Relaxed structures: P-3m1 CaMg2Bi2(0001) on P63/mmc BaAgSb(11-20)

4 cells of CaMg2Bi2(0001) on 1 of BaAgSb(11-20), with [1-100] along [1-100]; the film is strained by +2.3% and −2.7% in the plane and +0.2% along its normal. The learned potential PET-MAD placed the film on the substrate, for up to three pairs of terminations. DFT then relaxed up to 6 Å on each side of the interface, with the rest of the substrate held and the rest of the film rigid, and the same atoms of each slab alone.

The interface (20 Ag, 20 Ba, 24 Bi, 12 Ca, 24 Mg and 20 Sb atoms), relaxed in r2SCAN+rVV10:
120
Lattice="8.3902 0 0 0 9.2083 0 0 0 60.48" pbc="T T F"
Sb 6.798 2.305 7.73
Sb 1.597 6.904 7.729
Ba 4.194 4.605 7.908
Ba 4.199 9.206 7.903
Ag 1.056 2.3 8.167
Ag 7.335 6.891 8.163
Sb 2.853 2.299 10.246
Sb 5.541 6.906 10.246
Ag 5.689 2.302 10.258
Ba 0 4.602 10.27
Ag 2.705 6.908 10.261
Ba 8.387 9.206 10.261
Ba 4.195 0 12.693
Ag 1.398 2.302 12.693
Sb 6.992 2.302 12.693
Ba 4.195 4.604 12.693
Sb 1.398 6.906 12.693
Ag 6.992 6.906 12.693
Ba 0 0 15.115
Sb 2.797 2.302 15.115
Ag 5.593 2.302 15.115
Ba 0 4.604 15.115
Ag 2.797 6.906 15.115
Sb 5.593 6.906 15.115
Ba 4.195 0 17.537
Ag 1.398 2.302 17.537
Sb 6.992 2.302 17.537
Ba 4.195 4.604 17.537
Sb 1.398 6.906 17.537
Ag 6.992 6.906 17.537
Ba 0 0 19.959
Sb 2.797 2.302 19.959
Ag 5.593 2.302 19.959
Ba 0 4.604 19.959
Ag 2.797 6.906 19.959
Sb 5.593 6.906 19.959
Ba 4.195 0 22.381
Ag 1.398 2.302 22.381
Sb 6.992 2.302 22.381
Ba 4.195 4.604 22.381
Sb 1.398 6.906 22.381
Ag 6.992 6.906 22.381
Ba 0 0 24.803
Sb 2.797 2.302 24.803
Ag 5.593 2.302 24.803
Ba 0 4.604 24.803
Ag 2.797 6.906 24.803
Sb 5.593 6.906 24.803
Ag 1.354 2.302 27.165
Ba 4.173 4.622 27.234
Ag 7.028 6.907 27.156
Ba 4.172 9.19 27.233
Sb 6.986 2.301 27.294
Sb 1.404 6.905 27.273
Sb 2.788 2.303 29.526
Sb 5.592 6.909 29.476
Ag 5.515 2.298 29.672
Ba 8.298 4.619 29.667
Ba 8.299 9.193 29.669
Ag 2.817 6.907 29.751
Mg 2.986 0.273 31.643
Mg 2.984 4.33 31.646
Mg 6.672 6.905 32.057
Mg 6.865 2.302 32.331
Bi 1.379 6.905 32.297
Bi 1.212 2.3 32.974
Bi 5.469 0.044 33.061
Bi 5.468 4.559 33.062
Ca 3.931 6.906 34.702
Ca 8.253 0.011 34.805
Ca 8.253 4.592 34.804
Ca 3.981 2.302 34.858
Bi 2.603 4.621 36.632
Bi 6.795 6.906 36.599
Bi 2.603 9.191 36.632
Bi 6.804 2.302 36.673
Mg 5.358 0 37.642
Mg 1.163 2.302 37.642
Mg 5.358 4.604 37.642
Mg 1.163 6.906 37.642
Mg 6.819 2.299 39.605
Mg 2.624 4.601 39.605
Mg 6.819 6.904 39.605
Mg 2.624 9.206 39.605
Bi 1.188 2.3 40.604
Bi 5.384 4.603 40.604
Bi 1.188 6.905 40.604
Bi 5.384 9.207 40.604
Ca 8.185 -0.001 42.459
Ca 3.99 2.301 42.459
Ca 8.185 4.603 42.459
Ca 3.99 6.905 42.459
Bi 2.597 0 44.311
Bi 6.792 2.302 44.311
Bi 2.597 4.604 44.311
Bi 6.792 6.906 44.311
Mg 5.358 0 45.31
Mg 1.163 2.302 45.31
Mg 5.358 4.604 45.31
Mg 1.163 6.906 45.31
Mg 6.819 2.299 47.273
Mg 2.624 4.601 47.273
Mg 6.819 6.904 47.273
Mg 2.624 9.206 47.273
Bi 1.188 2.3 48.272
Bi 5.384 4.603 48.272
Bi 1.188 6.905 48.272
Bi 5.384 9.207 48.272
Ca 8.177 -0.001 50.139
Ca 3.982 2.301 50.139
Ca 8.177 4.604 50.139
Ca 3.982 6.906 50.139
Bi 2.594 0 52.113
Bi 6.789 2.302 52.113
Bi 2.594 4.604 52.113
Bi 6.789 6.906 52.113
Mg 5.342 0.001 52.743
Mg 1.147 2.303 52.743
Mg 5.342 4.605 52.743
Mg 1.147 6.908 52.743

The strained slab of P-3m1 CaMg2Bi2(0001) alone (24 Bi, 12 Ca and 24 Mg atoms), relaxed in r2SCAN+rVV10:
60
Lattice="8.3902 0 0 0 9.2083 0 0 0 33.6" pbc="T T F"
Mg 2.604 0.003 6.495
Mg 6.799 2.306 6.495
Mg 2.604 4.608 6.494
Mg 6.799 6.909 6.495
Bi 5.357 0.004 7.142
Bi 1.162 2.306 7.142
Bi 5.357 4.608 7.144
Bi 1.162 6.91 7.144
Ca 8.186 0.002 9.13
Ca 3.991 2.305 9.13
Ca 8.188 4.606 9.131
Ca 3.992 6.909 9.13
Bi 2.579 0.004 10.976
Bi 6.774 2.306 10.976
Bi 2.579 4.608 10.976
Bi 6.774 6.91 10.976
Mg 5.333 0.005 11.985
Mg 1.138 2.307 11.985
Mg 5.333 4.609 11.985
Mg 1.138 6.911 11.985
Mg 2.599 0.002 13.947
Mg 6.794 2.304 13.947
Mg 2.599 4.606 13.947
Mg 6.794 6.908 13.947
Bi 5.359 0.003 14.947
Bi 1.164 2.305 14.947
Bi 5.359 4.607 14.947
Bi 1.164 6.909 14.947
Ca 8.161 0.004 16.801
Ca 3.966 2.306 16.801
Ca 8.161 4.608 16.801
Ca 3.966 6.91 16.801
Bi 2.572 0.004 18.653
Bi 6.767 2.307 18.653
Bi 2.572 4.609 18.653
Bi 6.767 6.911 18.653
Mg 5.333 0.005 19.653
Mg 1.138 2.307 19.653
Mg 5.333 4.609 19.653
Mg 1.138 6.911 19.653
Mg 2.599 0.002 21.616
Mg 6.794 2.304 21.616
Mg 2.599 4.606 21.616
Mg 6.794 6.908 21.616
Bi 5.359 0.003 22.615
Bi 1.164 2.305 22.615
Bi 5.359 4.607 22.615
Bi 1.164 6.909 22.615
Ca 8.152 0.004 24.481
Ca 3.957 2.306 24.481
Ca 8.152 4.608 24.481
Ca 3.957 6.91 24.481
Bi 2.569 0.005 26.455
Bi 6.764 2.307 26.455
Bi 2.569 4.609 26.455
Bi 6.764 6.911 26.455
Mg 5.317 0.006 27.085
Mg 1.122 2.308 27.085
Mg 5.317 4.61 27.085
Mg 1.122 6.912 27.085
